Relaxed surfaces of SiSe (Pnma)

Miller indices refer to the conventional cell with roughly a = 10.9 Å, b = 3.6 Å, c = 4.6 Å. A slab's termination, or an adsorbate's site, needn't be the most stable one. Unless it was free, the lattice is the bulk crystal's, which may come from another functional.

A (011) slab (16 Se and 16 Si atoms), relaxed in r2SCAN:
32
Lattice="5.9812 0 0 0 10.8107 0 0 0 24.4012" pbc="T T F"
Se 0.573 1.59 7.085
Se 3.563 3.816 7.085
Si 4.103 1.45 7.519
Si 1.112 3.956 7.519
Si 4.62 5.483 8.52
Si 1.629 10.733 8.52
Se 2.758 6.885 8.878
Se 5.749 9.331 8.878
Se 4.229 1.681 9.974
Se 1.238 3.724 9.974
Si 1.869 1.459 10.443
Si 4.86 3.947 10.443
Si 2.86 6.706 11.198
Si 5.85 9.51 11.198
Se 0.387 7.018 11.595
Se 3.378 9.198 11.595
Se 1.881 1.612 12.806
Se 4.872 3.793 12.806
Si 5.39 1.3 13.203
Si 2.4 4.105 13.203
Si 0.4 6.864 13.958
Si 3.39 9.352 13.958
Se 4.022 7.086 14.428
Se 1.031 9.13 14.428
Se 5.492 1.48 15.524
Se 2.501 3.926 15.524
Si 3.63 0.077 15.881
Si 0.64 5.328 15.881
Si 4.147 6.855 16.882
Si 1.157 9.361 16.882
Se 1.696 6.995 17.316
Se 4.687 9.221 17.316
